Relaxed surfaces of K2SnTe3 (P-1)

Miller indices refer to the conventional cell with roughly a = 7.4 Å, b = 8.2 Å, c = 9.4 Å, alpha = 76.8°, beta = 75.2°, gamma = 67.6°. A slab's termination, or an adsorbate's site, needn't be the most stable one. Unless it was free, the lattice is the bulk crystal's, which may come from another functional.

A (210) slab (12 K, 6 Sn and 18 Te atoms), relaxed in r2SCAN:
36
Lattice="9.4541 0 0 -2.1691 14.7632 0 0 0 26.2352" pbc="T T F"
Te 3.937 8.55 7.659
K 0.743 6.626 7.928
Te -1.091 9.572 7.908
Te 7.065 5.112 8.517
Sn 6.509 7.741 8.626
K 5.716 11.652 8.928
Sn 3.299 8.942 10.37
K 4.29 4.774 10.762
Te 2.768 11.555 10.806
Te 6.154 1.526 11.28
Te 1.637 7.027 11.344
Te 5.871 8.266 11.341
Te 1.097 2.691 11.35
K 0.841 14.412 11.415
K -0.355 10.001 11.511
Te 7.093 12.992 11.952
K 8.018 5.157 12.124
Sn 8.749 0.876 12.22
Sn 5.526 1.891 14.015
K 4.088 12.373 14.111
Te 5.013 4.538 14.283
K 3.007 7.529 14.724
K 1.812 3.118 14.82
Te 3.724 0.076 14.885
Te 6.236 9.264 14.894
Te 1.015 10.503 14.891
Te 8.121 1.241 14.955
Te -0.116 5.975 15.429
K -1.638 12.756 15.473
Sn -0.646 8.588 15.866
K 6.391 5.878 17.307
Sn 5.597 9.789 17.609
Te 5.041 12.418 17.718
Te 3.744 7.958 18.328
K 1.909 10.904 18.307
Te -1.285 8.98 18.576

A (100) slab (8 K, 4 Sn and 12 Te atoms), relaxed in r2SCAN:
24
Lattice="7.9934 0 0 2.2332 9.1865 0 0 0 27.0992" pbc="T T F"
Te 5.28 6.528 7.795
K 2.307 0.738 7.957
Te 1.334 4.254 8.555
Sn 2.93 6.58 9.091
Te 9.413 8.836 9.181
K 5.865 3.383 9.518
K 7.069 6.884 11.041
Te 3.547 1.319 11.218
Sn 1.944 3.518 11.208
Te 3.519 5.804 11.75
K 0.462 0.053 12.592
Te 7.623 3.538 12.603
K 4.924 1.945 14.507
Te 7.989 7.647 14.496
Te 4.1 5.381 15.349
Te 1.838 0.679 15.881
Sn 5.674 7.667 15.891
K 8.543 4.301 16.058
K 9.747 7.803 17.581
Te 6.2 2.35 17.918
Sn 4.689 4.605 18.008
Te 6.284 6.931 18.544
K 3.078 1.261 19.142
Te 2.338 4.657 19.304
